Relaxed surfaces of Cs3Ga2BTe2S4 (C2/c)

Miller indices refer to the conventional cell with roughly a = 11.5 Å, b = 10.7 Å, c = 14.0 Å, beta = 91.0°. A slab's termination, or an adsorbate's site, needn't be the most stable one. Unless it was free, the lattice is the bulk crystal's, which may come from another functional.

A (110) slab (4 B, 12 Cs, 8 Ga, 16 S and 8 Te atoms), relaxed in r2SCAN+rVV10 with the first 22 atoms held:
48
Lattice="7.9987 0 0 0.1216 13.9342 0 0 0 32.3978" pbc="T T F"
Cs 4.132 4.025 12.682
Ga 7.794 8.587 12.683
S 7.534 3.488 12.768
Te 1.729 6.933 13.333
S 5.812 11.973 13.832
Te 1.397 13.903 13.768
S 6.704 8.96 14.661
B 5.69 10.472 14.875
Cs 7.957 2.977 16.148
Cs 4.402 0.031 16.199
S 4.436 3.515 16.194
Cs 4.463 6.999 16.199
S 4.489 10.482 16.204
Cs 0.968 11.02 16.25
B 3.235 3.525 17.523
S 2.221 5.037 17.736
Te 7.528 0.094 18.63
S 3.113 2.024 18.566
Te 7.196 7.064 19.064
S 1.391 10.509 19.63
Ga 1.131 5.41 19.715
Cs 4.793 9.972 19.716
Cs 6.795 2.784 8.392
S 3.956 4.358 9.069
B 2.418 3.806 9.735
S 0.977 4.964 9.665
Cs 2.852 7.731 9.787
S 2.289 2.102 10.458
Te 7.035 13.865 10.596
Cs 3.525 12.546 11.093
Te 6.295 7.097 11.176
S 0.753 10.416 11.737
Ga 0.496 1.652 11.844
Ga 0.199 5.408 11.778
Ga 7.697 12.234 12.544
Ga 1.252 1.687 19.885
Cs 4.997 4.274 20.459
Ga 0.471 12.382 20.471
Ga 0.523 8.684 20.705
S 0.407 3.56 20.818
Te 2.528 7.049 21.261
S 6.541 12.041 21.624
Te 2.172 13.929 21.768
S 7.531 9.149 22.725
B 6.763 10.805 22.99
Cs 2.839 10.393 23.479
Cs 6.71 0.561 23.748
S 6.094 11.197 24.581
